Relaxed structures: Im-3m Na(111) on P63/mmc La(0001)

3 cells of Na(111) on 7 of La(0001), with [1-21] along [5-4-10]; the film is strained by −3.2% and −3.2% in the plane and +2.3% along its normal. The learned potential PET-MAD placed the film on the substrate, for up to three pairs of terminations. DFT then relaxed up to 6 Å on each side of the interface, with the rest of the substrate held and the rest of the film rigid, and the same atoms of each slab alone.

The interface (La28Na30), relaxed in r2SCAN+rVV10:
58
Lattice="-1.8751 9.7435 0 -7.5005 -6.4957 0 0 0 35.84" pbc="T T F"
La -7.496 -4.337 6.932
La -5.621 -1.089 6.932
La -1.871 -1.089 6.932
La -7.496 2.159 6.932
La -3.746 2.159 6.932
La -5.621 5.407 6.932
La -1.871 5.407 6.932
La -5.613 -3.259 9.701
La -7.489 -0.012 9.701
La -3.738 -0.012 9.701
La -9.364 3.236 9.701
La -5.613 3.236 9.701
La -1.863 3.236 9.701
La -3.738 6.484 9.701
La -5.57 0.971 12.69
La -1.823 0.967 12.685
La -3.686 4.221 12.701
La -1.809 7.467 12.704
La -7.44 -2.294 12.787
La -3.732 -2.279 12.802
La -7.424 4.254 12.774
La -7.495 -6.455 15.571
La -7.423 0.141 15.572
La -3.712 0.124 15.607
La -5.492 3.276 15.608
La -1.827 3.257 15.616
La -3.648 6.514 15.582
La -5.552 -3.204 15.925
Na -2.152 -1.183 18.675
Na -7.409 2.561 18.682
Na -1.509 5.254 18.679
Na -7.822 -4.699 19.023
Na -5.73 -0.497 19.008
Na -5.007 5.325 19.012
Na -3.683 2.212 19.084
Na -5.558 -3.204 20.921
Na -1.84 7.627 21.053
Na -3.196 -0.428 21.934
Na -6.248 3.096 21.927
Na -1.666 3.96 21.919
Na -6.468 -0.177 23.081
Na -0.244 1.013 23.084
Na -4.392 5.784 23.106
Na -5.581 -3.201 24.432
Na -3.706 2.212 24.432
Na -1.831 7.625 24.432
Na -3.081 -1.035 25.717
Na -6.831 3.296 25.717
Na -1.206 4.378 25.717
Na -6.205 0.049 26.999
Na -0.579 1.132 26.999
Na -4.329 5.463 26.999
Na -5.584 -3.203 27.994
Na -3.709 2.21 27.994
Na -1.834 7.623 27.994
Na -3.084 -1.046 29.311
Na -6.834 3.284 29.311
Na -1.209 4.367 29.311

The strained slab of Im-3m Na(111) alone (Na30), relaxed in r2SCAN+rVV10:
30
Lattice="-1.8751 9.7435 0 -7.5005 -6.4957 0 0 0 24" pbc="T T F"
Na -6.872 3.281 6.538
Na -3.101 -1.083 6.553
Na -1.235 4.329 6.554
Na -6.243 0.022 7.909
Na -0.616 1.091 7.944
Na -4.369 5.417 7.934
Na -5.62 -3.224 8.866
Na -3.746 2.169 8.869
Na -1.866 7.585 8.87
Na -3.109 -1.069 10.184
Na -6.869 3.263 10.177
Na -1.243 4.343 10.182
Na -6.245 0.014 11.494
Na -0.618 1.093 11.509
Na -4.369 5.425 11.507
Na -5.618 -3.236 12.583
Na -3.743 2.177 12.583
Na -1.867 7.59 12.583
Na -3.118 -1.07 13.867
Na -6.868 3.26 13.867
Na -1.242 4.343 13.867
Na -6.241 0.014 15.149
Na -0.616 1.097 15.149
Na -4.366 5.427 15.149
Na -5.62 -3.238 16.144
Na -3.745 2.175 16.144
Na -1.87 7.588 16.144
Na -3.12 -1.081 17.462
Na -6.871 3.249 17.462
Na -1.245 4.332 17.462
